Relaxed structures from a DFT study of Hf on Si's site next to O on N's site in Si3N4 (P63/m)

They can include metastable forms, forms that only their symmetry keeps from distorting, and reference structures, such as a clean host or a free molecule. Many lattices were held, and may come from another functional. Learned potentials proposed many of the starting structures, and made any amorphous part.

A supercell with the defect (1 Hf, 47 N, 1 O and 35 Si atoms, charge -3), relaxed in r2SCAN:
84
Lattice="3.8027 -6.5865 -5.8122 3.8027 6.5865 -5.8122 7.6055 0 5.8122" pbc="T T T"
N 6.611 2.125 -9.452
Si 10.006 -1.134 -8.099
Si 5.411 -1.541 -7.96
N 5.222 0.2 -7.979
Si 7.397 2.683 -8.02
N 10.037 -0.085 -6.801
Si 7.989 -2.68 -6.623
N 6.328 -2 -6.596
Si 9.853 1.575 -6.6
N 6.599 2.176 -6.556
Si 5.171 1.173 -6.545
N 4.795 4.425 -5.158
N 5.207 -4.615 -5.109
Si 3.627 -3.856 -5.089
N 11.366 -2.257 -5.102
N 3.77 -2.223 -5.06
Si 12.895 -1.545 -5.083
Si 6.22 -1.13 -5.091
Hf 9.502 -1.108 -5.085
O 7.649 -0.34 -5.086
N 12.779 0.196 -5.081
N 5.157 0.251 -5.094
N 9.052 2.003 -5.083
Si 7.42 2.629 -5.092
N 7.584 4.365 -5.094
Si 6.21 5.428 -5.137
Si 6.045 -5.034 -3.663
N 13.798 -1.969 -3.658
N 3.788 2.203 -3.674
Si 3.969 3.922 -3.725
N 6.201 6.402 -3.734
N 7.649 -4.416 -3.585
Si 7.992 -2.678 -3.551
N 6.326 -2.002 -3.586
N 2.404 -0.197 -3.602
Si 12.793 1.144 -3.627
Si 5.169 1.17 -3.643
Si 9.849 1.566 -3.567
N 6.599 2.165 -3.632
N 11.44 2.234 -3.607
N 9.999 4.604 -3.618
N 10.059 -0.091 -3.373
N 4.853 4.389 -2.382
N 5.202 -4.522 -2.224
Si 11.204 -3.916 -2.164
N 3.793 -2.192 -2.165
N 11.424 -2.208 -2.16
Si 5.407 -1.555 -2.226
Si 2.43 -1.145 -2.183
N 5.219 0.184 -2.206
Si 7.382 2.693 -2.172
N 7.579 4.402 -2.211
Si 9.162 5.061 -2.169
Si 10.056 -1.147 -2.068
N 8.985 2.055 -2.137
N 8.681 -2.187 -1.994
N 3.845 2.165 -0.787
Si 11.578 3.93 -0.758
Si 8.993 -5.432 -0.716
N 10.425 -4.471 -0.721
N 7.637 -4.359 -0.69
N 6.204 -1.983 -0.72
N 2.408 -0.194 -0.75
Si 5.196 1.116 -0.743
Si 2.242 1.546 -0.736
Si 9.812 1.507 -0.705
N 6.605 2.121 -0.729
N 11.397 2.215 -0.749
N 9.995 4.62 -0.722
Si 7.813 -2.643 -0.637
N 10.02 -0.191 -0.633
Si 5.371 -1.544 0.726
N 5.219 0.182 0.725
N 8.979 1.941 0.741
Si 7.402 2.664 0.731
N 8.572 -2.092 0.795
Si 10.097 -1.194 0.776
Si 7.805 -2.64 2.199
Si 5.2 1.13 2.187
Si 9.814 1.507 2.182
N 6.615 2.122 2.19
N 8.607 -2.139 3.638
N 5.227 0.194 3.641
N 8.995 1.979 3.629

A supercell with the defect (1 Hf, 47 N, 1 O and 35 Si atoms, charge -3), relaxed in HSE06:
84
Lattice="3.8027 -6.5865 -5.8122 3.8027 6.5865 -5.8122 7.6055 0 5.8122" pbc="T T T"
N 6.607 2.128 -9.452
Si 10.006 -1.132 -8.1
Si 5.412 -1.543 -7.961
N 5.221 0.199 -7.978
Si 7.395 2.685 -8.021
N 10.033 -0.084 -6.8
Si 7.99 -2.68 -6.628
N 6.33 -2.001 -6.598
Si 9.85 1.577 -6.599
N 6.597 2.178 -6.557
Si 5.172 1.173 -6.545
N 4.795 4.426 -5.159
N 5.205 -4.618 -5.107
Si 3.625 -3.856 -5.089
N 11.367 -2.258 -5.105
N 3.77 -2.223 -5.059
Si 12.897 -1.547 -5.085
Si 6.226 -1.132 -5.091
Hf 9.505 -1.109 -5.086
O 7.656 -0.351 -5.088
N 12.781 0.195 -5.08
N 5.166 0.251 -5.093
N 9.049 2.003 -5.081
Si 7.418 2.63 -5.092
N 7.584 4.366 -5.095
Si 6.211 5.429 -5.137
Si 6.045 -5.032 -3.662
N 13.799 -1.97 -3.659
N 3.788 2.201 -3.677
Si 3.97 3.92 -3.727
N 6.203 6.403 -3.734
N 7.648 -4.415 -3.582
N 6.332 -2 -3.584
N 2.402 -0.197 -3.604
Si 12.791 1.144 -3.626
Si 5.17 1.169 -3.642
Si 9.846 1.568 -3.565
N 6.598 2.166 -3.632
N 11.438 2.233 -3.605
N 10.001 4.604 -3.619
Si 7.995 -2.678 -3.547
N 10.055 -0.09 -3.375
N 4.854 4.388 -2.385
N 5.201 -4.52 -2.224
Si 11.201 -3.915 -2.164
N 3.794 -2.191 -2.165
N 11.425 -2.208 -2.161
Si 5.408 -1.556 -2.226
Si 2.431 -1.144 -2.185
N 5.219 0.184 -2.204
Si 7.38 2.695 -2.172
N 7.578 4.403 -2.213
Si 9.163 5.06 -2.17
Si 10.057 -1.146 -2.068
N 8.983 2.055 -2.136
N 8.684 -2.189 -1.992
N 2.409 -0.193 -0.751
N 3.844 2.166 -0.79
Si 11.58 3.929 -0.758
Si 8.991 -5.433 -0.715
N 10.422 -4.469 -0.721
N 7.636 -4.359 -0.687
N 6.205 -1.983 -0.72
Si 5.194 1.117 -0.742
Si 2.241 1.548 -0.736
Si 9.812 1.509 -0.705
N 6.602 2.124 -0.729
N 11.397 2.214 -0.749
N 9.997 4.62 -0.724
Si 7.814 -2.645 -0.636
N 10.019 -0.19 -0.634
Si 5.371 -1.544 0.725
N 5.218 0.182 0.726
N 8.979 1.942 0.741
Si 7.4 2.664 0.731
N 8.574 -2.096 0.796
Si 10.097 -1.194 0.775
Si 7.806 -2.642 2.199
Si 5.198 1.13 2.188
Si 9.813 1.508 2.182
N 6.613 2.124 2.19
N 8.609 -2.141 3.638
N 5.226 0.194 3.642
N 8.993 1.979 3.63

A supercell with the defect (1 Hf, 47 N, 1 O and 35 Si atoms, charge -3), relaxed in PBEsol:
84
Lattice="3.8027 -6.5865 -5.8122 3.8027 6.5865 -5.8122 7.6055 0 5.8122" pbc="T T T"
N 6.61 2.183 -9.464
Si 10.021 -1.136 -8.087
Si 5.42 -1.568 -7.991
N 5.256 0.187 -7.99
Si 7.392 2.685 -8.006
N 10.07 -0.077 -6.795
Si 7.991 -2.673 -6.6
N 6.274 -2.123 -6.629
Si 9.87 1.584 -6.605
N 6.589 2.162 -6.55
Si 5.164 1.15 -6.543
N 4.818 4.426 -5.156
N 5.211 -4.619 -5.103
Si 3.662 -3.828 -5.087
N 3.961 -2.155 -5.061
N 11.302 -2.197 -5.112
Si 12.864 -1.552 -5.095
Si 5.896 -1.34 -5.093
Hf 9.344 -0.987 -5.092
O 7.446 -0.505 -5.101
N 5.068 0.231 -5.094
N 12.823 0.198 -5.083
N 9.036 1.945 -5.084
Si 7.41 2.614 -5.089
N 7.603 4.349 -5.089
Si 6.235 5.431 -5.13
Si 6.055 -5.03 -3.653
N 13.794 -1.992 -3.685
N 3.792 2.204 -3.664
Si 3.98 3.922 -3.726
N 6.222 6.405 -3.726
N 7.66 -4.421 -3.578
Si 7.995 -2.672 -3.581
N 6.283 -2.114 -3.557
N 2.436 -0.183 -3.601
Si 5.16 1.142 -3.642
Si 12.813 1.143 -3.634
Si 9.867 1.587 -3.561
N 6.59 2.146 -3.633
N 11.464 2.241 -3.614
N 10.045 4.592 -3.622
N 10.074 -0.072 -3.389
N 4.854 4.399 -2.371
N 5.193 -4.533 -2.216
Si 11.194 -3.903 -2.174
N 11.42 -2.198 -2.171
Si 5.428 -1.589 -2.193
Si 2.45 -1.126 -2.17
N 5.237 0.156 -2.2
Si 7.372 2.693 -2.175
N 7.595 4.4 -2.229
Si 9.188 5.046 -2.171
N 3.798 -2.192 -2.143
Si 10.06 -1.136 -2.096
N 8.986 2.069 -2.141
N 8.684 -2.17 -2.015
N 3.86 2.162 -0.786
N 11.403 2.217 -0.761
Si 11.593 3.932 -0.754
Si 9.014 -5.432 -0.711
N 7.658 -4.356 -0.685
N 10.421 -4.409 -0.705
N 6.241 -2.005 -0.691
N 2.432 -0.178 -0.738
Si 5.2 1.102 -0.741
Si 9.809 1.53 -0.705
Si 2.251 1.566 -0.74
N 6.598 2.126 -0.732
N 9.999 4.604 -0.716
Si 7.867 -2.646 -0.632
N 10.039 -0.179 -0.646
Si 5.392 -1.559 0.738
N 5.232 0.166 0.73
N 8.962 1.97 0.737
Si 7.372 2.718 0.726
N 8.701 -2.126 0.795
Si 10.193 -1.151 0.772
Si 7.865 -2.638 2.196
Si 5.206 1.122 2.187
Si 9.808 1.53 2.177
N 6.603 2.139 2.186
N 8.63 -2.123 3.648
N 5.267 0.188 3.648
N 8.975 1.962 3.627

A supercell with the defect (1 Hf, 47 N, 1 O and 35 Si atoms, charge -3), relaxed in RPBE:
84
Lattice="3.8027 -6.5865 -5.8122 3.8027 6.5865 -5.8122 7.6055 0 5.8122" pbc="T T T"
N 6.613 2.175 -9.463
Si 10.018 -1.135 -8.088
Si 5.42 -1.565 -7.988
N 5.261 0.189 -7.988
Si 7.393 2.683 -8.007
N 10.076 -0.076 -6.796
Si 7.989 -2.676 -6.598
N 6.275 -2.118 -6.625
Si 9.871 1.584 -6.604
Si 5.165 1.153 -6.542
N 6.59 2.163 -6.55
N 4.813 4.429 -5.155
N 5.208 -4.624 -5.103
Si 3.66 -3.83 -5.087
N 3.948 -2.16 -5.061
N 11.31 -2.206 -5.111
Si 12.868 -1.551 -5.094
Si 5.923 -1.319 -5.093
Hf 9.357 -1.006 -5.091
O 7.454 -0.472 -5.1
N 5.063 0.233 -5.094
N 12.822 0.198 -5.083
N 9.04 1.954 -5.084
Si 7.412 2.615 -5.089
N 7.601 4.352 -5.09
Si 6.23 5.431 -5.13
Si 6.052 -5.032 -3.654
N 13.796 -1.986 -3.682
N 3.79 2.206 -3.663
Si 3.978 3.925 -3.724
N 6.214 6.404 -3.726
N 7.658 -4.423 -3.581
Si 7.991 -2.676 -3.581
N 6.283 -2.109 -3.561
N 2.429 -0.186 -3.601
Si 5.16 1.146 -3.642
Si 12.814 1.142 -3.633
Si 9.867 1.586 -3.562
N 6.591 2.146 -3.634
N 11.465 2.241 -3.614
N 10.042 4.596 -3.622
N 10.082 -0.072 -3.387
N 4.85 4.403 -2.368
N 5.192 -4.536 -2.215
Si 11.196 -3.905 -2.173
N 11.42 -2.199 -2.171
Si 5.426 -1.586 -2.196
Si 2.447 -1.128 -2.171
N 5.241 0.158 -2.202
Si 7.373 2.692 -2.175
N 7.593 4.4 -2.228
Si 9.186 5.048 -2.172
N 3.797 -2.192 -2.145
Si 10.058 -1.136 -2.094
N 8.984 2.064 -2.142
N 8.679 -2.167 -2.017
N 3.859 2.159 -0.783
N 11.402 2.218 -0.762
Si 11.591 3.933 -0.754
Si 9.014 -5.432 -0.711
N 7.658 -4.354 -0.686
N 10.423 -4.417 -0.706
N 6.24 -1.999 -0.694
N 2.426 -0.181 -0.739
Si 5.203 1.102 -0.742
Si 9.809 1.526 -0.706
Si 2.249 1.562 -0.739
N 6.601 2.122 -0.732
N 9.999 4.608 -0.717
Si 7.862 -2.642 -0.633
N 10.032 -0.181 -0.645
Si 5.391 -1.557 0.737
N 5.236 0.167 0.729
N 8.962 1.962 0.738
Si 7.376 2.711 0.726
N 8.688 -2.119 0.794
Si 10.185 -1.156 0.772
Si 7.86 -2.636 2.195
Si 5.208 1.122 2.187
Si 9.807 1.526 2.178
N 6.607 2.135 2.186
N 8.624 -2.12 3.647
N 5.271 0.19 3.647
N 8.974 1.958 3.628
